Relaxed structures from a DFT study of these cases:
- an O vacancy near the interface of amorphous SiO2 on amorphous InGaZnO4 (model 2)
- an O vacancy with added 2 F near the interface of amorphous SiO2 on amorphous InGaZnO4 (model 2)

They can include metastable forms and reference structures, such as a clean host or a free molecule. Learned potentials proposed many of the starting structures, and made any amorphous part.

A periodic cell (F2Ga20In20O149Si35Zn20), relaxed in r2SCAN:
246
Lattice="11 0 0 0 11 0 0 0 26.7144" pbc="T T T"
In 0.073 9.078 0.066
O 3.509 9.115 0.135
In 8.466 6.001 0.195
Zn 9.094 1.204 0.257
O 7.129 1.669 0.265
Zn 10.745 3.595 0.638
O 6.718 7.132 0.783
F 7.14 4.361 0.928
O 6.904 9.719 0.951
O 9.822 10.576 1.022
Ga 2.639 10.566 1.132
Zn 2.721 7.608 1.248
O 9.761 7.798 1.251
Zn 6.168 0.436 1.58
Zn 2.417 2.58 1.701
O 3.975 6.252 1.692
O 9.578 2.466 1.835
O 1.495 9.214 1.839
O 4.305 0.026 1.906
O 1.079 4.087 2.035
O 1.696 0.888 2.185
O 9.185 5.363 2.156
In 8.543 9.219 2.273
Zn 10.636 0.74 2.446
Zn 10.75 6.579 2.375
In 7.908 3.427 2.637
In 5.772 6.575 2.562
O 3.64 3.348 2.906
O 1.514 6.848 2.954
O 6.601 1.844 3.231
In 2.858 5.239 3.177
O 7.511 7.616 3.469
Ga 4.552 10.207 3.539
O 8.944 10.803 3.562
O 6.793 5.038 3.691
Ga 1.638 8.593 3.655
In 0.066 3.606 3.778
O 3.534 8.709 3.753
O 6.369 10.164 3.787
Ga 8.538 5.983 3.878
Zn 4.813 2.349 4.018
O 0.177 1.634 4.243
Zn 1.943 0.836 4.288
O 9.165 4.065 4.439
O 4.463 6.228 4.419
Ga 7.377 0.614 4.492
O 10.092 6.766 4.48
O 3.879 0.606 4.552
O 0.936 10.015 4.639
Zn 10.116 0.107 5.148
O 1.565 4.626 5.069
Zn 6.909 8.633 5.122
Ga 5.739 5.126 5.349
Ga 3.729 7.681 5.463
O 4.588 3.604 5.589
O 1.803 7.77 5.579
O 8.652 1.358 5.654
O 5.042 8.993 5.976
Ga 2.78 3.607 6.13
In 0.268 6.323 6.148
O 6.662 6.722 6.139
O 8.295 9.575 6.123
O 6.205 0.954 6.227
O 2.349 1.8 6.282
In 9.056 3.251 6.447
O 7.05 4.212 6.43
In 4.338 0.04 6.545
Ga 1.1 9.472 6.481
O 10.985 10.965 6.941
O 4.001 6.644 7.036
O 9.561 5.303 7.153
Zn 7.896 0.387 7.309
Zn 6.164 2.675 7.279
Ga 7.744 5.787 7.338
O 2.695 9.887 7.287
Ga 0.896 1.474 7.427
O 10.897 3.012 7.459
Zn 5.579 7.738 7.506
O 10.874 8.314 7.461
Ga 9.055 8.832 7.589
O 2.83 4.101 7.893
O 8.053 2.258 8.148
O 1.082 6.081 8.199
Ga 2.985 5.938 8.367
O 8.202 7.4 8.369
O 4.443 0.609 8.598
Zn 0.023 4.493 8.715
O 8.383 10.118 8.803
Zn 3.352 2.487 8.859
O 5.418 3.051 9.013
O 1.68 1.413 9.097
O 7.197 5.236 9.082
O 5.42 8.732 9.068
Ga 0.668 7.809 9.233
In 3.54 9.708 9.192
O 2.582 7.738 9.55
Ga 8.605 2.688 9.83
O 4.179 5.746 9.813
Ga 8.718 6.168 9.825
Ga 5.66 4.634 9.928
O 0.51 9.568 10.038
Zn 9.841 10.564 10.036
O 9.966 1.498 10.185
O 9.488 4.374 10.173
O 10.334 7.061 10.241
In 7.043 8.948 10.306
In 5.283 1.334 10.443
Ga 0.702 1.98 10.521
O 3.689 2.628 10.839
O 1.039 3.807 10.821
O 7.357 2.146 11.118
Ga 3.709 7.077 11.128
O 3.502 10.593 11.075
O 7.885 7.121 11.186
O 6.102 10.617 11.333
O 8.735 9.738 11.537
Ga 2.739 3.904 11.646
In 1.574 10.11 11.744
O 5.909 4.73 11.761
Zn 10.569 4.656 11.924
O 5.306 7.857 11.882
O 0.923 1.099 12.107
O 2.989 5.671 12.224
In 9.664 7.944 12.253
O 2.709 8.259 12.272
In 7.644 0.394 12.46
Zn 6.932 3.383 12.686
O 10.773 6.29 12.85
In 6.698 6.407 12.776
In 4.404 9.639 12.773
Zn 1.476 7.005 13.123
O 0.294 9.073 13.283
O 2.611 3.392 13.416
O 6.191 1.833 13.506
O 8.095 4.733 13.529
O 10.358 3.466 13.628
O 8.167 7.585 13.836
O 2.445 10.477 13.809
O 9.011 0.752 13.858
In 0.965 2.092 13.9
In 3.499 5.042 14.245
O 5.609 10.473 14.214
O 5.3 6.189 14.419
Si 1.133 9.838 14.48
Si 9.185 4.105 14.586
Si 5.626 0.989 14.782
O 0.177 0.053 15.02
O 2.167 6.459 15.003
Si 9.533 0.002 15.158
O 4.173 1.535 15.267
O 8.936 9.526 15.335
O 8.305 3.043 15.447
Si 8.161 8.123 15.36
O 4.014 8.194 15.601
O 1.652 2.465 15.744
Si 5.303 7.214 15.712
O 1.423 8.866 15.73
O 9.852 5.037 15.756
O 6.594 8.143 15.801
Si 2.502 7.704 15.994
O 6.62 1.155 16.07
Si 3.173 2.411 16.166
O 3.875 3.989 16.172
O 9.21 0.812 16.511
Si 8 1.878 16.518
O 8.88 7.268 16.508
O 5.117 6.21 16.97
Si 9.378 5.853 17.08
Si 4.655 4.74 17.446
O 2.496 7.355 17.554
O 3.177 1.971 17.707
O 5.908 3.86 17.874
O 8.185 5.098 17.87
O 7.995 2.451 18.03
O 10.514 6.154 18.188
O 0.734 0.839 18.402
Si 7.393 3.859 18.529
O 3.661 4.839 18.686
Si 2.026 1.783 18.823
Si 2.538 7.89 19.079
O 2.909 9.456 19.173
O 9.791 9.837 19.243
O 1.447 3.205 19.323
Si 10.833 0.078 19.534
Si 10.837 6.567 19.728
O 1.113 7.546 19.727
O 3.634 7.104 19.95
O 2.876 1.019 19.983
O 7.37 3.954 20.138
Si 3.82 5.523 20.157
O 9.975 1.188 20.367
Si 2.534 10.489 20.379
O 0.143 5.182 20.534
O 9.689 7.475 20.45
O 0.941 10.427 20.532
Si 9.28 9.04 20.613
Si 1.295 4.043 20.701
O 5.295 5.391 20.738
O 7.699 9.097 21.013
O 2.686 4.812 21.058
Si 6.465 4.495 21.378
Si 9.42 0.647 21.801
O 1.027 2.934 21.844
O 9.842 10.033 21.83
O 3.213 10.075 21.753
O 7.795 0.604 21.883
O 5.723 3.259 22.105
Si 7.272 10.087 22.263
O 7.3 5.395 22.397
O 5.692 9.948 22.409
O 4.391 1.138 22.91
Si 4.271 10.533 22.868
O 10.054 1.577 22.955
Si 0.47 2.33 23.226
Si 5.059 2.522 23.353
O 8.699 7.444 23.42
O 9.639 5.078 23.456
Si 8.237 5.892 23.624
O 7.928 9.846 23.734
O 1.38 1.266 24.063
O 3.857 3.369 24.085
O 0.465 3.541 24.28
O 0.978 6.069 24.296
O 3.775 9.938 24.273
Si 8.88 8.717 24.412
O 6.243 2.299 24.466
Si 10.8 4.976 24.549
O 3.296 7.4 24.826
O 10.357 9.131 24.843
O 7.61 5.636 25.064
Si 2.11 6.446 25.391
Si 4.01 8.772 25.36
O 5.613 8.569 25.477
Si 3.471 3.584 25.643
Si 1.239 1.324 25.691
O 8.16 8.319 25.835
O 2.804 5.023 25.889
Si 5.896 2.09 26.023
F 4.974 0.761 26.062
O 10.268 5.009 26.104
O 10.824 1.895 26.244
O 2.403 2.44 26.256
O 1.57 10.873 26.31
O 4.838 3.249 26.495
O 1.359 7.207 26.604
Si 6.745 8.492 26.601

A periodic cell (F2Ga20In20O149Si35Zn20), relaxed in r2SCAN:
246
Lattice="11 0 0 0 11 0 0 0 26.7144" pbc="T T T"
In 0.063 9.093 0.04
O 3.51 9.153 0.113
Zn 9.117 1.231 0.249
O 7.107 1.585 0.2
In 8.477 6.04 0.204
Zn 10.734 3.644 0.664
O 6.744 7.177 0.775
F 7.142 4.358 0.947
O 6.843 9.739 0.979
O 9.829 10.598 1.011
Ga 2.613 10.588 1.127
Zn 2.731 7.636 1.229
O 9.758 7.82 1.236
Zn 6.113 0.518 1.455
Zn 2.414 2.602 1.709
O 3.994 6.294 1.685
O 4.293 0.093 1.846
O 9.555 2.488 1.825
O 1.488 9.227 1.819
O 1.082 4.111 2.053
O 1.687 0.909 2.189
O 9.185 5.392 2.164
In 8.525 9.259 2.248
Zn 10.624 0.771 2.449
Zn 10.753 6.613 2.376
In 5.786 6.627 2.559
In 7.919 3.456 2.679
O 3.671 3.393 2.861
O 1.524 6.874 2.946
O 6.593 1.878 3.22
In 2.874 5.272 3.167
O 7.521 7.654 3.469
Ga 4.561 10.262 3.489
Ga 1.647 8.62 3.645
O 8.941 10.829 3.55
O 6.8 5.08 3.697
O 3.542 8.764 3.735
In 0.084 3.639 3.807
O 6.359 10.184 3.807
Ga 8.542 6.024 3.884
Zn 4.812 2.388 4.005
O 0.171 1.659 4.247
Zn 1.934 0.852 4.291
O 9.175 4.093 4.449
O 4.471 6.271 4.41
O 3.877 0.64 4.524
Ga 7.368 0.644 4.467
O 10.105 6.789 4.481
O 0.932 10.035 4.629
Zn 10.102 0.123 5.147
O 1.578 4.653 5.076
Zn 6.902 8.669 5.128
Ga 5.737 5.16 5.35
Ga 3.733 7.714 5.459
O 8.638 1.381 5.642
O 4.581 3.641 5.57
O 1.81 7.796 5.57
O 5.038 9.012 5.994
Ga 2.786 3.628 6.138
O 6.667 6.747 6.143
O 8.303 9.595 6.127
O 6.194 0.98 6.227
In 0.272 6.347 6.156
O 2.357 1.817 6.282
O 7.044 4.232 6.432
In 4.329 0.064 6.53
In 9.053 3.266 6.453
Ga 1.097 9.49 6.474
O 10.983 10.983 6.931
O 3.999 6.652 7.025
O 9.56 5.319 7.156
Zn 7.886 0.396 7.299
Zn 6.169 2.69 7.283
Ga 7.744 5.805 7.343
O 2.69 9.912 7.283
Ga 0.898 1.488 7.426
O 10.902 3.028 7.452
Zn 5.573 7.749 7.512
O 10.876 8.327 7.458
Ga 9.055 8.846 7.595
O 2.838 4.113 7.902
O 8.057 2.265 8.15
O 1.081 6.087 8.197
Ga 2.989 5.954 8.368
O 8.203 7.414 8.38
O 4.444 0.614 8.598
Zn 0.022 4.5 8.722
O 8.377 10.131 8.806
Zn 3.356 2.493 8.864
O 5.423 3.057 9.018
O 1.681 1.422 9.096
O 7.199 5.246 9.083
O 5.412 8.727 9.083
Ga 0.667 7.816 9.236
In 3.538 9.717 9.19
O 2.582 7.741 9.544
Ga 8.605 2.684 9.837
O 4.187 5.757 9.813
Ga 8.72 6.17 9.833
Ga 5.665 4.641 9.932
O 0.507 9.573 10.039
Zn 9.834 10.564 10.046
O 9.969 1.496 10.187
O 9.486 4.372 10.179
O 10.335 7.063 10.244
In 7.044 8.945 10.309
In 5.29 1.335 10.441
Ga 0.705 1.971 10.529
O 3.692 2.624 10.843
O 1.035 3.799 10.833
O 7.36 2.136 11.126
Ga 3.711 7.072 11.134
O 3.492 10.583 11.081
O 7.882 7.114 11.197
O 6.096 10.614 11.334
O 8.73 9.731 11.544
Ga 2.735 3.893 11.654
O 5.916 4.726 11.765
In 1.566 10.096 11.755
Zn 10.559 4.634 11.941
O 5.302 7.851 11.899
O 0.92 1.088 12.116
O 2.997 5.657 12.229
In 9.658 7.934 12.266
O 2.699 8.244 12.272
In 7.63 0.379 12.479
Zn 6.933 3.375 12.692
In 6.693 6.401 12.791
In 4.397 9.633 12.778
O 10.764 6.274 12.853
Zn 1.476 6.976 13.116
O 0.284 9.061 13.288
O 2.605 3.374 13.421
O 6.197 1.831 13.525
O 10.347 3.443 13.647
O 8.087 4.715 13.559
O 8.159 7.577 13.85
O 2.437 10.451 13.825
O 8.994 0.711 13.886
In 0.962 2.074 13.916
O 5.617 10.466 14.211
In 3.501 5.015 14.256
O 5.293 6.169 14.435
Si 1.124 9.812 14.494
Si 9.178 4.082 14.612
Si 5.63 0.978 14.795
O 0.171 0.028 15.039
O 2.153 6.424 14.994
Si 9.526 10.97 15.187
O 4.17 1.511 15.274
Si 8.138 8.101 15.38
O 8.945 9.487 15.379
O 8.308 3.023 15.486
O 3.99 8.162 15.622
Si 5.287 7.194 15.729
O 1.404 8.827 15.738
O 1.658 2.453 15.756
O 9.848 5.019 15.777
O 6.565 8.144 15.798
Si 2.478 7.659 16
O 6.614 1.139 16.091
Si 3.177 2.388 16.182
O 3.892 3.96 16.189
O 9.202 0.783 16.538
O 8.805 7.213 16.532
Si 7.995 1.854 16.553
O 5.113 6.189 16.989
Si 9.375 5.827 17.105
Si 4.672 4.71 17.464
O 2.466 7.269 17.551
O 3.179 1.933 17.719
O 5.943 3.856 17.887
O 8.245 5.046 17.959
O 7.989 2.409 18.074
O 10.537 6.188 18.167
O 0.73 0.793 18.371
Si 7.406 3.822 18.59
O 3.683 4.763 18.711
Si 2.019 1.726 18.823
Si 2.559 7.805 19.075
O 2.919 9.375 19.133
O 9.736 9.833 19.223
O 1.437 3.145 19.331
Si 10.821 0.037 19.501
Si 10.832 6.544 19.727
O 1.158 7.454 19.775
O 3.691 7.037 19.922
O 2.849 0.927 19.974
O 7.343 3.912 20.201
Si 3.805 5.454 20.182
Si 2.511 10.39 20.343
O 10.027 1.177 20.358
O 9.694 7.474 20.436
O 0.069 5.125 20.5
O 0.917 10.318 20.464
Si 9.256 9.032 20.604
Si 1.242 4.01 20.688
O 5.222 5.241 20.863
O 2.609 4.812 21.046
O 7.677 9.097 21.009
Si 6.469 4.436 21.479
O 3.17 9.923 21.72
O 7.8 0.626 21.797
Si 9.427 0.64 21.774
O 9.834 10.025 21.812
O 0.987 2.928 21.854
Si 7.254 10.131 22.228
O 5.868 3.178 22.301
O 7.283 5.442 22.422
O 5.673 10.013 22.368
O 4.18 1.129 22.656
Si 4.209 10.517 22.791
O 10.043 1.543 22.96
Si 0.434 2.336 23.238
Si 4.948 2.359 23.331
O 8.691 7.567 23.366
O 9.604 5.192 23.497
Si 8.214 6.028 23.622
O 7.917 9.947 23.705
O 3.829 3.331 24.03
O 1.388 1.32 24.083
O 0.361 3.55 24.28
O 1.004 6.047 24.299
O 3.799 10.009 24.265
Si 8.874 8.822 24.387
O 5.866 1.736 24.528
Si 10.776 5.013 24.562
O 3.294 7.444 24.792
O 10.369 9.197 24.813
O 7.576 5.926 25.073
F 7.606 3.388 25.27
Si 4.01 8.811 25.335
Si 2.147 6.446 25.374
O 5.611 8.601 25.463
Si 3.572 3.595 25.606
Si 1.292 1.375 25.71
Si 6.383 2.557 25.832
O 2.892 5.035 25.848
O 8.171 8.487 25.833
O 10.259 5.053 26.122
O 10.9 1.947 26.308
O 2.525 2.446 26.268
O 5.024 3.338 26.346
O 1.593 10.906 26.295
O 1.386 7.203 26.588
Si 6.746 8.539 26.587

A periodic cell (F2Ga20In20O149Si35Zn20), relaxed in r2SCAN:
246
Lattice="11 0 0 0 11 0 0 0 26.7144" pbc="T T T"
In 0.058 9.088 0.041
O 3.505 9.148 0.115
Zn 9.111 1.225 0.249
O 7.101 1.578 0.2
In 8.471 6.034 0.205
Zn 10.728 3.638 0.665
O 6.737 7.171 0.775
F 7.133 4.354 0.951
O 6.838 9.733 0.981
O 9.823 10.592 1.012
Ga 2.607 10.582 1.128
Zn 2.726 7.631 1.23
O 9.753 7.815 1.237
Zn 6.107 0.511 1.455
Zn 2.407 2.597 1.71
O 3.989 6.289 1.687
O 4.287 0.087 1.848
O 9.548 2.482 1.826
O 1.482 9.222 1.82
O 1.075 4.106 2.054
O 1.681 0.904 2.19
O 9.18 5.386 2.165
In 8.52 9.253 2.249
Zn 10.618 0.766 2.449
Zn 10.748 6.607 2.376
In 5.781 6.621 2.56
In 7.913 3.45 2.681
O 3.664 3.388 2.863
O 1.518 6.869 2.947
O 6.587 1.872 3.221
In 2.869 5.267 3.169
O 7.515 7.649 3.47
Ga 4.554 10.256 3.491
Ga 1.641 8.614 3.646
O 8.935 10.824 3.551
O 6.795 5.075 3.699
O 3.536 8.758 3.736
In 0.079 3.634 3.809
O 6.353 10.179 3.808
Ga 8.536 6.018 3.884
Zn 4.806 2.382 4.005
O 0.164 1.654 4.248
Zn 1.928 0.847 4.292
O 9.169 4.087 4.45
O 4.465 6.266 4.411
O 3.871 0.635 4.526
Ga 7.362 0.638 4.468
O 10.1 6.782 4.481
O 0.925 10.03 4.63
Zn 10.095 0.118 5.148
O 1.573 4.648 5.077
Zn 6.896 8.663 5.128
Ga 5.731 5.155 5.352
Ga 3.727 7.708 5.46
O 8.632 1.376 5.643
O 4.575 3.635 5.571
O 1.804 7.791 5.571
O 5.032 9.006 5.994
Ga 2.78 3.623 6.14
O 6.661 6.741 6.144
O 8.297 9.589 6.127
O 6.187 0.975 6.229
In 0.266 6.342 6.157
O 2.35 1.812 6.282
O 7.038 4.227 6.433
In 4.323 0.058 6.531
In 9.046 3.261 6.454
Ga 1.091 9.485 6.475
O 10.977 10.978 6.933
O 3.993 6.647 7.027
O 9.554 5.314 7.157
Zn 7.88 0.391 7.3
Zn 6.162 2.685 7.285
Ga 7.738 5.8 7.345
O 2.684 9.906 7.284
Ga 0.892 1.483 7.427
O 10.896 3.023 7.452
Zn 5.566 7.744 7.513
O 10.87 8.322 7.46
Ga 9.048 8.841 7.596
O 2.833 4.107 7.903
O 8.051 2.26 8.151
O 1.075 6.082 8.198
Ga 2.982 5.949 8.37
O 8.197 7.409 8.381
O 4.437 0.609 8.599
Zn 0.013 4.496 8.721
O 8.37 10.126 8.807
Zn 3.349 2.488 8.865
O 5.417 3.052 9.02
O 1.674 1.417 9.098
O 7.192 5.241 9.085
O 5.406 8.723 9.084
Ga 0.661 7.811 9.237
In 3.531 9.712 9.191
O 2.575 7.736 9.545
Ga 8.599 2.679 9.838
O 4.181 5.752 9.814
Ga 8.713 6.165 9.835
Ga 5.658 4.636 9.933
O 0.501 9.568 10.04
Zn 9.827 10.558 10.048
O 9.963 1.491 10.188
O 9.48 4.367 10.18
O 10.328 7.059 10.245
In 7.037 8.94 10.31
In 5.284 1.329 10.442
Ga 0.698 1.966 10.531
O 3.686 2.62 10.844
O 1.029 3.793 10.835
O 7.353 2.131 11.128
Ga 3.705 7.067 11.135
O 3.485 10.578 11.083
O 7.876 7.109 11.199
O 6.089 10.609 11.336
O 8.723 9.726 11.545
Ga 2.729 3.887 11.656
O 5.91 4.721 11.766
In 1.56 10.091 11.756
Zn 10.553 4.629 11.943
O 5.295 7.846 11.9
O 0.913 1.083 12.118
O 2.991 5.652 12.231
In 9.651 7.929 12.268
O 2.693 8.239 12.273
In 7.623 0.374 12.481
Zn 6.926 3.37 12.694
In 6.686 6.395 12.793
In 4.391 9.628 12.78
O 10.757 6.27 12.854
Zn 1.469 6.971 13.118
O 0.278 9.055 13.29
O 2.599 3.369 13.423
O 6.19 1.825 13.527
O 10.34 3.438 13.648
O 8.08 4.71 13.56
O 2.43 10.446 13.827
O 8.988 0.705 13.888
In 0.955 2.069 13.918
O 8.152 7.572 13.852
O 5.61 10.461 14.213
In 3.494 5.01 14.258
O 5.286 6.164 14.437
Si 1.117 9.806 14.495
Si 9.171 4.077 14.613
Si 5.623 0.973 14.797
O 0.164 0.023 15.041
O 2.146 6.419 14.995
Si 9.519 10.964 15.189
O 4.163 1.507 15.275
Si 8.131 8.096 15.382
O 8.939 9.482 15.381
O 8.301 3.018 15.488
O 3.983 8.157 15.624
Si 5.28 7.19 15.731
O 1.397 8.821 15.74
O 1.651 2.447 15.757
O 9.841 5.013 15.778
O 6.558 8.139 15.8
Si 2.471 7.653 16.002
O 6.607 1.133 16.093
Si 3.171 2.382 16.183
O 3.885 3.955 16.191
O 9.195 0.778 16.539
O 8.798 7.207 16.534
Si 7.988 1.849 16.555
O 5.106 6.184 16.991
Si 9.369 5.822 17.107
Si 4.666 4.705 17.465
O 2.459 7.263 17.553
O 3.173 1.927 17.721
O 5.937 3.851 17.887
O 8.239 5.04 17.961
O 7.982 2.403 18.076
O 10.531 6.184 18.168
O 0.723 0.788 18.372
Si 7.4 3.816 18.591
O 3.677 4.757 18.713
Si 2.012 1.721 18.824
Si 2.552 7.799 19.076
O 2.912 9.369 19.134
O 9.729 9.827 19.224
O 1.43 3.139 19.332
Si 10.814 0.031 19.503
Si 10.825 6.539 19.728
O 1.151 7.448 19.777
O 3.684 7.031 19.923
O 2.842 0.921 19.976
O 7.336 3.906 20.202
Si 3.798 5.448 20.184
Si 2.504 10.384 20.344
O 10.02 1.171 20.359
O 9.687 7.468 20.438
O 0.062 5.119 20.5
O 0.91 10.312 20.465
Si 9.249 9.026 20.605
Si 1.235 4.004 20.688
O 5.215 5.236 20.865
O 2.602 4.806 21.047
O 7.67 9.091 21.011
Si 6.462 4.43 21.48
O 3.163 9.917 21.721
O 7.793 0.62 21.799
Si 9.421 0.634 21.776
O 9.827 10.019 21.813
O 0.98 2.922 21.855
Si 7.248 10.125 22.229
O 5.861 3.171 22.302
O 7.277 5.435 22.424
O 5.666 10.007 22.37
O 4.172 1.123 22.657
Si 4.203 10.511 22.792
O 10.037 1.536 22.961
Si 0.428 2.33 23.239
Si 4.941 2.353 23.331
O 8.684 7.561 23.367
O 9.599 5.186 23.497
Si 8.208 6.022 23.623
O 7.91 9.941 23.706
O 3.822 3.324 24.031
O 1.382 1.314 24.084
O 0.355 3.545 24.28
O 0.998 6.042 24.3
O 3.792 10.004 24.266
Si 8.868 8.816 24.388
O 5.86 1.73 24.527
Si 10.77 5.007 24.563
O 3.288 7.439 24.793
O 10.363 9.191 24.813
O 7.569 5.919 25.073
F 7.6 3.381 25.272
Si 4.003 8.806 25.336
Si 2.142 6.441 25.376
O 5.605 8.596 25.464
Si 3.566 3.588 25.607
Si 1.287 1.369 25.711
Si 6.377 2.55 25.832
O 2.887 5.029 25.848
O 8.166 8.481 25.834
O 10.254 5.048 26.123
O 10.894 1.941 26.309
O 2.519 2.44 26.269
O 5.018 3.332 26.346
O 1.587 10.9 26.296
O 1.38 7.197 26.589
Si 6.74 8.534 26.588

A periodic cell (F2Ga20In20O149Si35Zn20, charge +3, net moment 1 μB), relaxed in r2SCAN:
246
Lattice="11 0 0 0 11 0 0 0 26.7144" pbc="T T T"
Zn 9.024 1.037 0.147
O 6.962 1.359 0.091
O 3.48 9.071 0.113
F 7.183 3.868 0.213
In 8.852 6.205 0.156
Zn 10.678 3.413 0.668
O 6.87 6.794 0.749
Zn 5.821 0.07 0.871
O 6.677 9.357 0.96
Ga 2.499 10.487 1.087
O 9.682 10.473 1.075
Zn 2.725 7.566 1.252
O 9.748 7.793 1.392
O 9.417 2.306 1.736
Zn 2.324 2.546 1.69
O 4.054 6.261 1.696
O 4.205 0.024 1.784
O 1.419 9.141 1.822
O 0.981 4.032 2.029
O 1.605 0.835 2.141
O 9.097 5.28 2.127
In 8.418 9.223 2.324
Zn 10.567 0.727 2.446
Zn 10.791 6.532 2.451
In 5.82 6.622 2.595
In 8.036 3.397 2.794
O 3.513 3.304 2.953
O 1.577 6.813 2.975
In 2.939 5.253 3.192
O 6.63 2.023 3.427
Ga 4.604 10.251 3.442
O 7.514 7.632 3.502
Ga 1.651 8.589 3.642
O 9.018 10.835 3.573
O 6.838 5.048 3.688
O 3.553 8.765 3.733
O 6.426 10.177 3.75
In 0.208 3.609 3.902
Ga 8.556 5.993 3.867
Zn 4.814 2.404 4.005
O 0.18 1.609 4.242
Zn 1.951 0.812 4.255
O 4.522 6.257 4.423
O 10.137 6.721 4.449
O 3.904 0.615 4.481
Ga 7.319 0.675 4.511
O 9.263 4.04 4.468
O 0.906 10.002 4.637
O 1.627 4.668 5.122
Zn 10.11 0.032 5.183
Zn 6.919 8.662 5.177
Ga 5.789 5.147 5.372
Ga 3.757 7.713 5.448
O 4.625 3.637 5.608
O 1.824 7.783 5.565
O 8.687 1.293 5.678
O 5.072 9.009 5.977
O 8.408 9.539 6.091
O 6.236 0.944 6.228
Ga 2.831 3.62 6.16
In 0.293 6.329 6.182
O 6.707 6.739 6.182
O 2.398 1.803 6.254
O 7.107 4.222 6.423
In 4.335 0.07 6.506
In 9.1 3.238 6.47
Ga 1.14 9.454 6.48
O 0.015 10.969 6.916
O 4.001 6.649 7.016
O 9.614 5.288 7.126
Zn 7.881 0.375 7.35
Zn 6.174 2.702 7.263
O 2.723 9.911 7.273
Ga 0.949 1.47 7.409
Ga 7.814 5.795 7.356
O 10.95 3.005 7.45
Zn 5.571 7.723 7.517
O 10.934 8.326 7.503
Ga 9.111 8.838 7.614
O 2.816 4.111 7.92
O 8.053 2.261 8.134
O 1.098 6.098 8.25
Ga 3.002 5.959 8.371
O 8.364 7.364 8.416
O 4.484 0.636 8.568
Zn 0.148 4.44 8.759
O 8.382 10.11 8.798
Zn 3.378 2.497 8.863
O 5.427 3.081 8.993
O 1.726 1.379 9.077
O 7.211 5.267 9.083
O 5.447 8.74 9.055
In 3.586 9.747 9.182
Ga 0.72 7.822 9.281
O 2.616 7.788 9.551
Ga 8.601 2.679 9.83
O 4.192 5.774 9.81
Ga 5.672 4.657 9.919
Ga 8.733 6.14 9.887
O 9.995 1.517 10.126
O 0.446 9.545 10.107
Zn 9.803 10.597 10.073
O 9.488 4.365 10.175
In 5.294 1.366 10.441
O 10.415 7.024 10.378
In 7.013 8.95 10.354
Ga 0.737 1.958 10.491
O 3.701 2.67 10.831
O 1.053 3.804 10.751
O 7.351 2.146 11.108
Ga 3.75 7.1 11.131
O 3.503 10.635 11.058
O 7.929 7.144 11.217
O 6.079 10.638 11.325
Ga 2.744 3.951 11.632
O 8.691 9.79 11.563
O 5.925 4.761 11.742
In 1.595 10.127 11.744
Zn 10.532 4.494 11.91
O 5.357 7.891 11.864
O 0.905 1.101 12.089
O 2.988 5.715 12.23
In 9.621 8.059 12.312
O 2.763 8.303 12.257
In 7.557 0.407 12.536
O 10.877 6.308 12.537
Zn 6.93 3.404 12.667
In 6.708 6.41 12.797
In 4.424 9.678 12.765
Zn 1.546 7.083 13.16
O 0.339 8.965 13.33
O 2.568 3.434 13.389
O 6.147 1.896 13.505
O 8.133 4.736 13.473
O 10.39 3.506 13.627
O 9.009 0.808 13.833
O 2.423 10.49 13.789
In 0.983 2.075 13.895
O 8.243 7.52 13.869
O 5.67 10.524 14.17
In 3.462 5.051 14.283
O 5.278 6.196 14.399
Si 1.137 9.841 14.502
Si 9.185 4.121 14.579
Si 5.612 1.034 14.786
O 0.154 0.058 14.964
O 2.144 6.523 15.029
Si 9.511 0.034 15.131
O 8.904 9.556 15.248
O 4.138 1.513 15.256
O 8.323 3.061 15.436
Si 8.181 8.131 15.377
O 4.025 8.214 15.595
O 1.641 2.479 15.732
O 9.835 5.115 15.698
Si 5.298 7.213 15.704
O 6.606 8.121 15.764
O 1.447 8.928 15.781
O 6.608 1.206 16.062
Si 2.52 7.76 16.056
Si 3.156 2.399 16.176
O 3.872 3.972 16.168
O 9.194 0.817 16.496
Si 8 1.903 16.518
O 8.928 7.339 16.547
O 5.088 6.206 16.95
Si 9.385 5.885 17.069
Si 4.636 4.739 17.451
O 2.545 7.475 17.625
O 3.15 1.936 17.704
O 8.165 5.13 17.813
O 5.894 3.88 17.899
O 8.004 2.487 18.017
O 10.538 6.11 18.17
O 0.725 0.757 18.376
Si 7.397 3.894 18.51
O 3.606 4.839 18.659
Si 1.982 1.746 18.806
Si 2.526 7.907 19.194
O 9.807 9.738 19.202
O 1.36 3.166 19.266
O 2.936 9.445 19.45
Si 10.797 0.019 19.502
Si 10.821 6.526 19.72
O 1.063 7.546 19.747
O 2.822 1.049 20.008
O 3.567 7.035 20.045
O 7.412 3.996 20.121
Si 3.759 5.45 20.163
O 9.861 1.111 20.271
O 9.626 7.39 20.425
O 0.119 5.146 20.536
Si 9.215 8.96 20.545
Si 2.463 10.565 20.533
O 0.865 10.465 20.597
Si 1.238 3.967 20.669
O 5.245 5.302 20.716
O 7.612 9.02 20.862
O 2.651 4.684 21.047
Si 6.485 4.52 21.342
O 7.668 0.542 21.742
Si 9.294 0.573 21.697
O 0.938 2.844 21.795
O 9.703 9.958 21.795
O 3.017 10.409 22.024
O 5.509 9.892 22.076
Si 7.104 10.028 22.058
O 5.855 3.289 22.181
O 7.305 5.545 22.287
O 9.932 1.474 22.87
Si 4.325 10.57 22.926
Si 0.354 2.2 23.143
O 4.79 1.087 23.244
O 8.789 7.621 23.28
O 9.588 5.111 23.448
Si 8.324 6.091 23.392
Si 5.244 2.599 23.48
O 7.577 9.79 23.611
O 1.286 1.158 23.998
O 3.927 3.333 24.135
O 0.26 3.374 24.225
O 1 5.803 24.348
Si 8.708 8.884 24.339
O 4.008 9.873 24.348
O 6.431 2.733 24.618
Si 10.725 4.837 24.558
O 3.094 7.355 24.762
O 7.637 5.927 24.927
O 9.94 9.711 24.959
Si 3.931 8.616 25.344
Si 2.071 6.29 25.442
F 10.147 7.196 25.52
O 5.438 8.064 25.544
Si 1.151 1.196 25.619
Si 3.441 3.448 25.668
O 7.969 8.247 25.69
O 2.85 4.913 25.969
O 10.114 4.706 26.079
O 10.763 1.744 26.245
O 2.341 2.304 26.202
Si 6.298 2.722 26.21
O 1.477 10.732 26.238
O 4.754 3.042 26.608
Si 6.631 8.141 26.577
O 1.367 7.053 26.685
In 10.955 8.948 26.68
